Relaxed point defects in Ru2GaGe (Fm-3m)

Each is one defect in a periodic cell, named by the atoms that it adds and removes. Nearby atoms may have rearranged, and its site needn't be the most stable one. Unless it was free, the lattice is the bulk crystal's, which may come from another functional.

One interstitial H atom (Ga8Ge8HRu16), relaxed in r2SCAN with the lattice free:
33
Lattice="0 -5.9816 -5.9794 -6.0215 -6.0164 0.0348 -6.0215 6.0164 -0.0348" pbc="T T T"
Ga -9.017 -8.996 -5.957
Ga -12.039 -5.971 -5.97
Ga -5.996 -5.971 -5.97
Ge -2.996 -5.96 -5.974
Ge -5.999 -2.955 -5.983
Ge -6.014 -8.972 -5.949
Ga -2.996 -8.908 -5.901
Ge -9.017 -6.121 -5.834
Ru -10.515 -4.495 -4.535
Ru -7.52 -4.495 -4.535
Ru -4.495 -4.488 -4.512
Ru -1.497 -4.488 -4.512
Ru -7.49 -7.515 -4.403
Ru -4.513 -7.494 -4.408
Ru -7.5 -1.477 -4.443
Ru -4.523 -1.498 -4.438
Ge -6.02 -5.993 -2.969
Ga -11.998 -2.975 -2.984
Ge -9.017 -2.978 -2.975
Ga -6.037 -2.975 -2.984
Ge -2.996 -2.957 -3.006
Ga -9.017 0.022 -3.004
Ge -5.993 0.023 -3.004
Ga -9.017 -5.985 -2.948
Ru -7.437 1.556 -1.577
Ru -7.515 -4.475 -1.507
Ru -4.576 -4.461 -1.542
Ru -4.498 1.541 -1.541
Ru -10.514 -1.452 -1.44
Ru -7.521 -1.452 -1.44
Ru -4.495 -1.477 -1.447
Ru -1.497 -1.477 -1.447
H -9.017 1.47 -1.044
